Relaxed structures from a DFT study of the reaction H* + H* → H2(g) (recombinative desorption) at the two atoms of one dimer (Ge-H and Ge-H) on otherwise clean Si(001)-2×1

They can include metastable forms and reference structures, such as a clean host or a free molecule. Learned potentials proposed many of the starting structures, and made any amorphous part.

A slab (Ge2H34Si110), relaxed in r2SCAN+rVV10 with the first 64 atoms held:
146
Lattice="15.3748 0 0 0 15.3748 0 0 0 22.5" pbc="T T F"
H 1.922 0.789 6
H 5.766 0.789 6
H 9.609 0.789 6
H 13.453 0.789 6
H 1.922 3.055 6
H 5.766 3.055 6
H 9.609 3.055 6
H 13.453 3.055 6
H 1.922 4.633 6
H 5.766 4.633 6
H 9.609 4.633 6
H 13.453 4.633 6
H 1.922 6.899 6
H 5.766 6.899 6
H 9.609 6.899 6
H 13.453 6.899 6
H 1.922 8.476 6
H 5.766 8.476 6
H 9.609 8.476 6
H 13.453 8.476 6
H 1.922 10.742 6
H 5.766 10.742 6
H 9.609 10.742 6
H 13.453 10.742 6
H 1.922 12.32 6
H 5.766 12.32 6
H 9.609 12.32 6
H 13.453 12.32 6
H 1.922 14.586 6
H 5.766 14.586 6
H 9.609 14.586 6
H 13.453 14.586 6
Si 1.922 1.922 6.968
Si 5.766 1.922 6.968
Si 9.609 1.922 6.968
Si 13.453 1.922 6.968
Si 1.922 5.766 6.968
Si 5.766 5.766 6.968
Si 9.609 5.766 6.968
Si 13.453 5.766 6.968
Si 1.922 9.609 6.968
Si 5.766 9.609 6.968
Si 9.609 9.609 6.968
Si 13.453 9.609 6.968
Si 1.922 13.453 6.968
Si 5.766 13.453 6.968
Si 9.609 13.453 6.968
Si 13.453 13.453 6.968
Si 0 1.922 8.327
Si 3.844 1.922 8.327
Si 7.687 1.922 8.327
Si 11.531 1.922 8.327
Si 0 5.766 8.327
Si 3.844 5.766 8.327
Si 7.687 5.766 8.327
Si 11.531 5.766 8.327
Si 0 9.609 8.327
Si 3.844 9.609 8.327
Si 7.687 9.609 8.327
Si 11.531 9.609 8.327
Si 0 13.453 8.327
Si 3.844 13.453 8.327
Si 7.687 13.453 8.327
Si 11.531 13.453 8.327
Si 3.909 0 9.681
Si 7.674 0 9.686
Si 11.597 0 9.681
Si 15.359 0 9.686
Si 3.863 3.842 9.684
Si 7.631 3.844 9.688
Si 11.545 3.842 9.687
Si 15.315 3.841 9.678
Si 3.908 7.687 9.683
Si 7.661 7.687 9.681
Si 11.586 7.687 9.681
Si 15.357 7.687 9.685
Si 3.863 11.532 9.684
Si 7.631 11.531 9.688
Si 11.545 11.533 9.686
Si 15.314 11.533 9.678
Si 1.955 0 10.94
Si 9.645 0 10.941
Si 1.892 3.843 10.937
Si 1.952 7.687 10.94
Si 9.628 7.687 10.934
Si 1.892 11.532 10.938
Si 9.584 3.848 10.959
Si 9.584 11.526 10.959
Si 5.794 0 11.141
Si 13.481 0 11.143
Si 5.738 3.843 11.142
Si 13.428 3.835 11.131
Si 5.791 7.687 11.147
Si 13.474 7.688 11.136
Si 5.738 11.532 11.142
Si 13.428 11.54 11.131
Si 1.92 1.923 12.267
Si 9.61 1.917 12.278
Si 1.92 5.764 12.265
Si 9.576 5.778 12.268
Si 1.92 9.61 12.266
Si 9.576 9.597 12.268
Si 1.919 13.452 12.266
Si 9.61 13.458 12.277
Si 5.762 1.919 12.55
Si 13.466 5.757 12.531
Si 13.465 9.619 12.531
Si 13.451 1.921 12.554
Si 5.769 5.759 12.552
Si 5.77 9.616 12.552
Si 5.763 13.455 12.55
Si 13.451 13.454 12.554
Si 3.734 1.815 13.803
Si 11.427 1.794 13.819
Si 0.105 2.03 13.804
Si 7.788 2.013 13.809
Si 0.107 5.653 13.801
Si 7.8 5.683 13.796
Si 11.427 5.783 13.754
Si 3.737 5.872 13.797
Si 3.737 9.503 13.797
Si 11.427 9.592 13.754
Si 0.106 9.721 13.801
Si 7.8 9.692 13.797
Si 0.105 13.344 13.803
Si 7.789 13.361 13.808
Si 3.734 13.561 13.802
Si 11.427 13.582 13.818
Si 0.987 0 14.537
Si 8.686 0 14.549
Si 2.85 3.846 14.536
Si 10.495 3.796 14.532
Si 0.985 7.687 14.53
Si 2.851 11.53 14.535
Si 10.495 11.58 14.532
Ge 8.284 7.687 15.017
Ge 10.769 7.688 15.057
Si 8.285 3.845 15.234
Si 8.286 11.529 15.235
Si 3.21 0 15.261
Si 10.912 0 15.293
Si 0.625 3.842 15.267
Si 3.209 7.688 15.254
Si 0.625 11.532 15.266
H 7.78 7.686 16.467
H 11.382 7.688 16.463

A slab (Ge2H34Si110), relaxed in r2SCAN+rVV10 with the first 64 atoms held:
146
Lattice="15.3748 0 0 0 15.3748 0 0 0 27.5" pbc="T T F"
H 1.922 0.789 6
H 5.766 0.789 6
H 9.609 0.789 6
H 13.453 0.789 6
H 1.922 3.055 6
H 5.766 3.055 6
H 9.609 3.055 6
H 13.453 3.055 6
H 1.922 4.633 6
H 5.766 4.633 6
H 9.609 4.633 6
H 13.453 4.633 6
H 1.922 6.899 6
H 5.766 6.899 6
H 9.609 6.899 6
H 13.453 6.899 6
H 1.922 8.476 6
H 5.766 8.476 6
H 9.609 8.476 6
H 13.453 8.476 6
H 1.922 10.742 6
H 5.766 10.742 6
H 9.609 10.742 6
H 13.453 10.742 6
H 1.922 12.32 6
H 5.766 12.32 6
H 9.609 12.32 6
H 13.453 12.32 6
H 1.922 14.586 6
H 5.766 14.586 6
H 9.609 14.586 6
H 13.453 14.586 6
Si 1.922 1.922 6.968
Si 5.766 1.922 6.968
Si 9.609 1.922 6.968
Si 13.453 1.922 6.968
Si 1.922 5.766 6.968
Si 5.766 5.766 6.968
Si 9.609 5.766 6.968
Si 13.453 5.766 6.968
Si 1.922 9.609 6.968
Si 5.766 9.609 6.968
Si 9.609 9.609 6.968
Si 13.453 9.609 6.968
Si 1.922 13.453 6.968
Si 5.766 13.453 6.968
Si 9.609 13.453 6.968
Si 13.453 13.453 6.968
Si 0 1.922 8.327
Si 3.844 1.922 8.327
Si 7.687 1.922 8.327
Si 11.531 1.922 8.327
Si 0 5.766 8.327
Si 3.844 5.766 8.327
Si 7.687 5.766 8.327
Si 11.531 5.766 8.327
Si 0 9.609 8.327
Si 3.844 9.609 8.327
Si 7.687 9.609 8.327
Si 11.531 9.609 8.327
Si 0 13.453 8.327
Si 3.844 13.453 8.327
Si 7.687 13.453 8.327
Si 11.531 13.453 8.327
Si 3.908 0 9.68
Si 7.674 0 9.686
Si 11.598 0 9.681
Si 15.359 0 9.687
Si 3.862 3.843 9.684
Si 7.631 3.844 9.688
Si 11.545 3.842 9.687
Si 15.314 3.841 9.679
Si 3.907 7.687 9.683
Si 7.662 7.687 9.68
Si 11.587 7.687 9.681
Si 15.357 7.687 9.686
Si 3.862 11.532 9.684
Si 7.631 11.531 9.687
Si 11.545 11.533 9.686
Si 15.314 11.534 9.679
Si 1.955 0 10.941
Si 9.645 0 10.941
Si 1.892 3.843 10.939
Si 1.952 7.688 10.941
Si 9.628 7.687 10.934
Si 1.892 11.532 10.938
Si 9.585 3.848 10.959
Si 9.585 11.525 10.958
Si 5.794 0 11.139
Si 13.481 0 11.145
Si 5.738 3.844 11.14
Si 13.428 3.834 11.133
Si 5.79 7.688 11.145
Si 13.474 7.688 11.137
Si 5.738 11.531 11.14
Si 13.428 11.541 11.133
Si 1.923 1.922 12.267
Si 9.611 1.917 12.277
Si 1.922 5.764 12.266
Si 9.576 5.778 12.267
Si 1.922 9.611 12.267
Si 9.577 9.596 12.268
Si 1.923 13.452 12.267
Si 9.611 13.457 12.276
Si 5.762 1.92 12.546
Si 13.465 5.756 12.533
Si 13.465 9.619 12.532
Si 5.762 13.455 12.546
Si 13.451 1.921 12.556
Si 5.769 5.76 12.551
Si 5.769 9.615 12.55
Si 13.451 13.454 12.557
Si 3.738 1.818 13.804
Si 11.426 1.795 13.82
Si 0.108 2.028 13.803
Si 7.786 2.014 13.804
Si 0.108 5.653 13.801
Si 7.799 5.684 13.795
Si 11.426 5.781 13.755
Si 3.739 5.872 13.799
Si 3.74 9.506 13.799
Si 11.426 9.594 13.756
Si 0.107 9.721 13.801
Si 7.799 9.69 13.795
Si 0.108 13.346 13.803
Si 7.787 13.36 13.803
Si 3.737 13.56 13.804
Si 11.425 13.58 13.82
Si 0.996 -0.001 14.535
Si 8.68 0 14.546
Si 2.854 3.846 14.54
Si 10.491 3.796 14.535
Si 0.987 7.687 14.53
Si 2.854 11.531 14.539
Si 10.49 11.58 14.535
Ge 8.285 7.687 15.017
Ge 10.771 7.688 15.056
Si 8.279 3.845 15.23
Si 8.278 11.529 15.231
Si 3.218 0.001 15.262
Si 10.904 0 15.291
Si 0.628 3.841 15.265
Si 3.209 7.689 15.252
Si 0.628 11.533 15.265
H 7.778 7.686 16.466
H 11.387 7.688 16.461

A slab (Ge2H32Si110), relaxed in r2SCAN+rVV10 with the first 64 atoms held:
144
Lattice="15.3748 0 0 0 15.3748 0 0 0 27.5" pbc="T T F"
H 1.922 0.789 6
H 5.766 0.789 6
H 9.609 0.789 6
H 13.453 0.789 6
H 1.922 3.055 6
H 5.766 3.055 6
H 9.609 3.055 6
H 13.453 3.055 6
H 1.922 4.633 6
H 5.766 4.633 6
H 9.609 4.633 6
H 13.453 4.633 6
H 1.922 6.899 6
H 5.766 6.899 6
H 9.609 6.899 6
H 13.453 6.899 6
H 1.922 8.476 6
H 5.766 8.476 6
H 9.609 8.476 6
H 13.453 8.476 6
H 1.922 10.742 6
H 5.766 10.742 6
H 9.609 10.742 6
H 13.453 10.742 6
H 1.922 12.32 6
H 5.766 12.32 6
H 9.609 12.32 6
H 13.453 12.32 6
H 1.922 14.586 6
H 5.766 14.586 6
H 9.609 14.586 6
H 13.453 14.586 6
Si 1.922 1.922 6.968
Si 5.766 1.922 6.968
Si 9.609 1.922 6.968
Si 13.453 1.922 6.968
Si 1.922 5.766 6.968
Si 5.766 5.766 6.968
Si 9.609 5.766 6.968
Si 13.453 5.766 6.968
Si 1.922 9.609 6.968
Si 5.766 9.609 6.968
Si 9.609 9.609 6.968
Si 13.453 9.609 6.968
Si 1.922 13.453 6.968
Si 5.766 13.453 6.968
Si 9.609 13.453 6.968
Si 13.453 13.453 6.968
Si 0 1.922 8.327
Si 3.844 1.922 8.327
Si 7.687 1.922 8.327
Si 11.531 1.922 8.327
Si 0 5.766 8.327
Si 3.844 5.766 8.327
Si 7.687 5.766 8.327
Si 11.531 5.766 8.327
Si 0 9.609 8.327
Si 3.844 9.609 8.327
Si 7.687 9.609 8.327
Si 11.531 9.609 8.327
Si 0 13.453 8.327
Si 3.844 13.453 8.327
Si 7.687 13.453 8.327
Si 11.531 13.453 8.327
Si 3.858 0 9.685
Si 7.62 0 9.68
Si 11.547 0 9.684
Si 15.309 0 9.681
Si 3.908 3.842 9.679
Si 7.674 3.845 9.689
Si 11.592 3.846 9.686
Si 15.361 3.843 9.683
Si 3.861 7.687 9.685
Si 7.624 7.687 9.683
Si 11.548 7.687 9.685
Si 15.311 7.687 9.681
Si 3.908 11.533 9.679
Si 7.674 11.53 9.688
Si 11.592 11.529 9.686
Si 15.361 11.532 9.683
Si 1.888 0.001 10.94
Si 1.955 3.845 10.939
Si 1.891 7.688 10.939
Si 9.579 7.686 10.941
Si 1.955 11.534 10.938
Si 9.575 15.373 10.936
Si 9.64 3.853 10.957
Si 9.64 11.52 10.956
Si 5.734 0 11.14
Si 13.425 -0.001 11.14
Si 5.791 3.841 11.137
Si 13.485 3.84 11.136
Si 5.737 7.687 11.142
Si 13.425 7.687 11.141
Si 5.792 11.535 11.137
Si 13.485 11.534 11.137
Si 1.921 1.923 12.266
Si 9.605 1.918 12.266
Si 1.924 5.767 12.266
Si 9.602 5.78 12.29
Si 1.925 9.611 12.263
Si 9.602 9.593 12.286
Si 1.922 13.455 12.268
Si 9.606 13.454 12.27
Si 5.764 1.921 12.549
Si 13.455 1.92 12.548
Si 5.765 5.759 12.543
Si 13.462 5.76 12.543
Si 5.765 9.616 12.542
Si 13.462 9.614 12.543
Si 5.765 13.455 12.548
Si 13.455 13.453 12.548
Si 0.106 1.813 13.803
Si 7.791 1.812 13.802
Si 3.736 2.028 13.801
Si 11.425 2.02 13.796
Si 11.441 5.636 13.792
Si 3.74 5.655 13.8
Si 0.111 5.87 13.8
Si 7.774 5.874 13.818
Si 0.112 9.502 13.799
Si 7.776 9.504 13.814
Si 3.74 9.718 13.797
Si 11.439 9.737 13.79
Si 3.738 13.345 13.803
Si 11.426 13.352 13.8
Si 0.106 13.559 13.804
Si 7.789 13.567 13.806
Si 2.848 -0.001 14.533
Si 10.536 -0.001 14.535
Si 0.994 3.841 14.536
Si 8.672 3.846 14.517
Si 2.862 7.686 14.536
Si 0.998 11.531 14.534
Si 8.67 11.533 14.517
Ge 10.592 7.686 14.652
Si 10.895 3.833 15.244
Si 10.893 11.538 15.245
Si 0.626 -0.001 15.263
Si 8.314 0.003 15.267
Si 3.217 3.842 15.261
Si 0.636 7.687 15.256
Si 3.221 11.53 15.262
Ge 8.196 7.691 15.437
